Relaxed surfaces of PrRhIn (P-62m)

Miller indices refer to the conventional cell with roughly a = 7.6 Å, c = 4.1 Å. A slab's termination, or an adsorbate's site, needn't be the most stable one. Unless it was free, the lattice is the bulk crystal's, which may come from another functional.

A (11-21) slab (12 In, 12 Pr and 12 Rh atoms), relaxed in r2SCAN with the first 18 atoms held:
36
Lattice="8.6429 0 0 -1.4552 8.5195 0 0 0 25.3028" pbc="T T F"
In 0.119 0.142 10.561
Rh 1.911 2.265 10.57
Pr 5.207 6.172 11.061
In 4.538 2.835 11.27
In 2.03 4.951 11.27
Pr 7.782 3.197 11.715
Pr 1.841 8.209 11.715
Rh 6.232 0.557 11.961
Rh -0.5 6.237 11.961
In 2.03 2.406 13.342
Rh 3.822 4.53 13.351
Pr 7.118 8.437 13.842
In 6.449 5.1 14.051
In 3.941 7.216 14.051
Pr 5.207 1.955 14.496
Pr 1.05 5.462 14.496
Rh 8.143 2.822 14.742
Rh 1.411 8.502 14.742
In 5.291 6.271 7.775
Rh 6.99 8.285 7.991
In 2.493 0.454 8.389
In 0.027 2.534 8.389
Pr 3.249 3.851 8.415
Pr 5.86 0.837 8.976
Pr -0.162 5.917 8.976
Rh 6.13 3.875 9.137
Rh 2.788 6.695 9.137
Rh 5.718 6.777 16.087
In 3.934 4.664 16.265
Pr 1.852 2.195 16.579
In 7.314 0.875 16.892
In -0.369 7.357 16.892
Rh 4.889 2.195 17.207
Pr 7.144 4.205 17.163
Rh 1.341 5.188 17.207
Pr 2.942 7.75 17.163

A (10-10) slab (6 In, 6 Pr and 6 Rh atoms), relaxed in r2SCAN:
18
Lattice="4.0639 0 0 0 7.6279 0 0 0 27.6051" pbc="T T F"
Pr 0 5.833 7.986
Rh 2.032 3.924 8.537
In 2.032 1.08 8.749
Rh 0 7.617 10.357
Pr 0 3.158 10.559
In 2.032 5.758 10.59
In 2.032 0.92 12.079
Rh 2.032 3.801 12.745
Pr 0 6.048 13.237
Pr 0 2.234 14.368
Rh 2.032 7.615 14.86
In 2.032 4.734 15.526
In 2.032 1.945 17.015
Pr 0 6.972 17.046
Rh 0 3.803 17.248
In 2.032 4.893 18.856
Rh 2.032 0.11 19.068
Pr 0 2.019 19.619

A (11-20) slab (9 In, 9 Pr and 9 Rh atoms), relaxed in r2SCAN with the first 9 atoms held:
27
Lattice="4.0639 0 0 0 13.2119 0 0 0 26.0295" pbc="T T F"
In 2.032 1.641 11.594
In 2.032 11.571 11.594
Rh 0 0 12.541
Rh 2.032 4.404 12.541
Rh 2.032 8.808 12.541
Pr 0 6.606 13.215
Pr 0 2.72 14.111
Pr 0 10.492 14.111
In 2.032 0 14.436
In 2.032 4.95 7.83
In 2.032 8.261 7.83
Rh 0 6.606 8.745
Rh 2.032 2.297 8.956
Rh 2.032 10.915 8.956
Pr 0 0 9.286
Pr 0 3.849 10.297
Pr 0 9.362 10.297
In 2.032 6.606 10.652
In 2.032 4.939 15.387
In 2.032 8.273 15.387
Rh 0 6.606 16.253
Rh 2.032 2.224 16.391
Rh 2.032 10.988 16.391
Pr 0 0 16.972
Pr 0 3.83 17.76
Pr 0 9.381 17.76
In 2.032 6.606 18.137

A (20-21) slab (30 In, 30 Pr and 30 Rh atoms), relaxed in r2SCAN with the first 28 atoms held:
90
Lattice="11.1465 0 0 -5.22 14.3349 0 0 0 28.3757" pbc="T T F"
Pr 8.076 1.27 12.077
Rh -1.128 3.648 12.052
Pr 5.466 8.437 12.077
Rh -3.738 10.816 12.052
In 2.483 7.006 12.906
In -0.127 14.173 12.906
Pr -0.721 6.184 13.735
Pr -3.331 13.352 13.735
Rh 7.408 6.757 13.761
Rh 4.798 13.924 13.761
In 3.149 2.155 14.179
Rh 5.927 2.158 14.188
In 8.056 3.942 14.196
Pr 4.852 5.109 14.188
In 0.539 9.322 14.179
Rh 3.317 9.326 14.188
In 5.446 11.109 14.196
Pr 2.242 12.276 14.188
Pr -0.108 2.349 14.641
Rh 1.835 4.727 14.615
Pr -2.718 9.516 14.641
Rh -0.775 11.895 14.615
In 8.056 0.918 15.469
In 5.446 8.085 15.469
Pr 4.852 0.096 16.298
Rh 1.835 0.668 16.324
Pr 2.242 7.263 16.298
Rh -0.775 7.836 16.324
In 7.624 4.937 7.991
Pr 4.434 4.014 8.738
Pr 1.932 11.202 8.754
In 5.718 7.187 8.916
In 8.301 0.08 8.972
In 2.039 1.678 9.033
Rh 1.548 4.398 8.952
In -0.564 8.913 9.05
Rh -1.04 11.605 8.957
Pr 10.071 2.883 9.135
Rh 8.432 7.206 9.228
Pr 7.405 10.051 9.16
Rh 10.942 0.08 9.296
Rh 6.971 2.621 9.449
Pr 5.099 0.139 9.547
Pr 2.494 7.306 9.572
Rh 4.333 9.531 9.656
In -0.482 5.91 10.195
In -3.111 13.107 10.166
Rh 4.401 5.653 11.12
Pr 4.844 12.303 11.119
Rh 1.797 12.842 11.086
Pr 7.446 5.14 11.23
Rh 3.001 1.018 11.601
In 5.125 2.848 11.637
Pr 1.89 4.015 11.647
Rh 0.363 8.155 11.612
Pr -0.742 11.195 11.644
In 0.207 1.097 11.697
In -2.415 8.273 11.678
In 2.469 10.034 11.671
In 6.112 3.204 16.736
In -0.148 5.029 16.703
Pr 7.845 6.188 16.735
In 3.494 10.41 16.707
In -2.772 12.198 16.673
Pr 5.203 13.353 16.722
Rh 8.925 3.16 16.782
Rh 6.304 10.338 16.755
Pr 2.849 3.45 17.149
Rh 4.861 5.814 17.248
Pr 0.231 10.636 17.257
Rh 2.208 12.999 17.303
In -0.122 1.974 18.195
In -2.726 9.196 18.194
Rh 2.41 8.829 18.728
Pr 7.841 1.145 18.838
Pr 5.257 8.304 18.795
Rh 4.841 1.821 18.917
Rh 0.811 4.396 19.145
Rh -1.842 11.687 19.085
Pr 2.261 0.027 19.248
Pr -0.26 7.268 19.214
In 9.225 4.34 19.33
In 6.546 11.448 19.335
Rh 7.895 6.738 19.422
In 0.206 13.355 19.411
Rh 5.131 13.81 19.418
In 2.872 6.143 19.45
Pr 5.88 4.547 19.628
Pr 3.18 11.648 19.635
In 2.87 3.162 20.388

A (10-11) slab (9 In, 9 Pr and 9 Rh atoms), relaxed in r2SCAN with the first 11 atoms held:
27
Lattice="7.6279 0 0 3.8139 7.7559 0 0 0 25.6383" pbc="T T F"
Pr 5.384 5.439 10.936
In 1.894 1.065 11.241
Pr 9.198 4.446 11.547
In 10.495 7.423 12.101
Rh 7.628 6.945 12.395
Pr 4.488 2.129 12.972
Rh 7.628 2.129 12.972
Rh 3.814 5.07 13.549
In 6.681 4.591 13.843
Pr 5.384 7.569 14.397
In 1.894 3.194 14.703
In 5.736 6.372 7.899
Pr 1.449 2.335 8.239
In 2.864 5.287 8.624
Rh 7.758 4.806 8.985
Rh 3.929 7.696 9.457
Pr 8.373 7.74 9.548
Rh 3.69 2.87 10.001
In 6.595 2.483 10.275
Pr 9.237 6.521 15.036
In 6.563 1.754 15.669
Rh 3.71 1.416 15.958
Rh 7.548 4.292 16.348
Pr 4.574 4.303 16.371
Rh 4.087 7.368 16.867
In 6.771 6.713 17.282
Pr 1.489 1.914 17.664

A (21-31) slab (15 In, 15 Pr and 15 Rh atoms), relaxed in r2SCAN with the first 18 atoms held:
45
Lattice="8.6429 0 0 0.4556 11.1372 0 0 0 25.4454" pbc="T T F"
Rh 6.232 4.194 10.762
In 2.627 0.727 10.943
In 7.307 9.079 10.929
Pr 5.871 1.189 11.283
Pr 5.207 6.794 12.035
Pr 1.841 8.93 12.159
Rh 4.777 9.831 12.18
Rh 1.911 2.888 12.535
In 2.03 5.663 12.542
Rh 8.143 7.081 12.889
In 0.119 0.829 13.056
In 4.538 3.614 13.07
Pr 7.782 4.076 13.411
Pr 7.118 9.681 14.162
Pr 3.297 0.68 14.286
Rh 6.232 1.581 14.308
Rh 3.822 5.775 14.662
In 3.941 8.551 14.669
Pr 1.485 1.148 7.903
Pr 6.651 3.121 8.086
Rh 0.84 3.772 8.108
In 7.305 10.913 8.207
Rh 7.094 8.164 8.485
In 1.104 8.938 8.727
Rh 4.386 1.202 8.812
In 5.325 6.197 8.754
Pr 4.453 9.403 9.235
Pr 3.264 3.922 9.885
Pr 8.563 6.067 9.946
Rh 2.88 6.99 10.033
Rh 0.034 0.033 10.342
In 8.746 2.789 10.495
Rh 1.438 9.965 15.199
In 2.065 3.742 15.285
In 6.49 6.529 15.267
Pr 1.064 6.948 15.499
Rh 8.131 4.413 16.146
Pr 8.61 1.504 16.245
Pr 5.273 3.596 16.329
Rh 5.776 8.846 16.673
In 5.491 0.389 16.883
Rh 3.026 1.61 16.871
In 4.123 6.783 17.229
In 8.268 9.487 17.311
Pr 3.103 10.043 17.54
